Relaxed crystal structures

Sr2RhVO6 (I4/m), relaxed in r2SCAN:
{"group": "I4/m", "cell": {"a": 5.458, "c": 7.795}, "sites": [["Sr", "4d", 0, 0.5, 0.25], ["V", "2a", 0, 0, 0], ["Rh", "2b", 0, 0, 0.5], ["O", "4e", 0, 0, 0.2417], ["O", "8h", 0.2688, 0.2134, 0]]}

K2BiVO6 (Pnma), relaxed in r2SCAN:
{"group": "Pnma", "cell": {"a": 9.682, "b": 6.315, "c": 11.178}, "sites": [["K", "4c", 0.6795, 0.25, 0.1979], ["K", "4c", 0.6226, 0.25, 0.8419], ["Bi", "4a", 0, 0, 0], ["V", "4c", 0.3115, 0.25, -0.0116], ["O", "8d", 0.216, 0.0225, 0.0364], ["O", "4c", 0.9628, 0.25, 0.1233], ["O", "4c", 0.019, 0.25, 0.8786], ["O", "4c", 0.4619, 0.25, 0.0583], ["O", "4c", 0.3366, 0.25, 0.8421]]}

Cs2BiVO6 (Pnma), relaxed in r2SCAN:
{"group": "Pnma", "cell": {"a": 10.446, "b": 6.355, "c": 12.118}, "sites": [["Cs", "4c", 0.6783, 0.25, 0.1963], ["Cs", "4c", 0.6157, 0.25, 0.8431], ["Bi", "4a", 0, 0, 0], ["V", "4c", 0.2924, 0.25, 0.9885], ["O", "8d", 0.202, 0.0232, 0.0256], ["O", "4c", 0.971, 0.25, 0.1137], ["O", "4c", 0.0095, 0.25, 0.8866], ["O", "4c", 0.4265, 0.25, 0.0618], ["O", "4c", 0.3264, 0.25, 0.8547]]}

K2BiVO6 (P212121), relaxed in r2SCAN:
{"group": "P2_12_12_1", "cell": {"a": 9.705, "b": 6.309, "c": 11.047}, "sites": [["K", "4a", 0.677, 0.2744, 0.4473], ["K", "4a", 0.6203, 0.2874, 0.0894], ["Bi", "4a", -0.0029, 0.0699, 0.252], ["V", "4a", 0.3107, 0.3076, 0.2377], ["O", "4a", 0.2117, 0.0926, 0.2976], ["O", "4a", 0.2198, 0.5478, 0.2718], ["O", "4a", 0.9634, 0.3254, 0.375], ["O", "4a", 0.017, 0.3163, 0.1267], ["O", "4a", 0.4605, 0.3184, 0.3084], ["O", "4a", 0.3361, 0.2863, 0.0902]]}

Cs2VSbO6 (Pnma), relaxed in r2SCAN:
{"group": "Pnma", "cell": {"a": 10.352, "b": 6.061, "c": 12.111}, "sites": [["Cs", "4c", 0.679, 0.25, 0.2011], ["Cs", "4c", 0.6129, 0.25, 0.8399], ["Sb", "4a", 0, 0, 0], ["V", "4c", 0.2856, 0.25, 0.99], ["O", "8d", 0.1922, 0.015, 0.0262], ["O", "4c", 0.9736, 0.25, 0.107], ["O", "4c", 0.0143, 0.25, 0.8935], ["O", "4c", 0.4187, 0.25, 0.0662], ["O", "4c", 0.3239, 0.25, 0.8567]]}

Cs2BiVO6 (P21/m), relaxed in r2SCAN:
{"group": "P2_1/m", "cell": {"a": 10.546, "b": 6.336, "c": 7.979, "beta": 129.9}, "sites": [["Cs", "2e", 0.8468, 0.25, 0.3452], ["Cs", "2e", 0.4434, 0.25, 0.6401], ["Bi", "2a", 0, 0, 0], ["V", "2e", 0.2978, 0.25, 1.014], ["O", "4f", 0.2336, 0.0216, 0.0726], ["O", "2e", 0.0718, 0.25, 0.2207], ["O", "2e", 0.909, 0.25, 0.775], ["O", "2e", 0.502, 0.25, 0.1806], ["O", "2e", 0.2205, 0.25, 0.7551]]}

Cs2BiVO6 (P21/m), relaxed in r2SCAN:
{"group": "P2_1/m", "cell": {"a": 6.511, "b": 5.579, "c": 12.047, "beta": 97.91}, "sites": [["Cs", "2e", 0.9419, 0.25, 0.3733], ["Cs", "2e", 0.8101, 0.75, 0.1069], ["V", "2e", 0.4293, 0.25, 0.1948], ["Bi", "2e", 0.4204, 0.75, 0.3823], ["O", "4f", 0.5281, -0.0039, 0.276], ["O", "2e", 0.175, 0.25, 0.1597], ["O", "2e", 0.5473, 0.25, 0.0828], ["O", "2e", 0.1174, 0.75, 0.3615], ["O", "2e", 0.6282, 0.75, 0.5172]]}

Cs2BiVO6 (P212121), relaxed in r2SCAN:
{"group": "P2_12_12_1", "cell": {"a": 10.854, "b": 7.464, "c": 10.561}, "sites": [["Cs", "4a", 0.7499, 0.195, 0.5162], ["Cs", "4a", 0.6064, 0.25, 0.189], ["Bi", "4a", 0.0403, -0.0691, 0.3238], ["V", "4a", 0.265, 0.213, 0.135], ["O", "4a", 0.2267, 0.0516, 0.2447], ["O", "4a", 0.1309, 0.3078, 0.0763], ["O", "4a", 0.9797, 0.2516, 0.3607], ["O", "4a", 0.8947, 0.1655, 0.2632], ["O", "4a", 0.3481, 0.3718, 0.208], ["O", "4a", 0.3487, 0.1161, 0.0135]]}
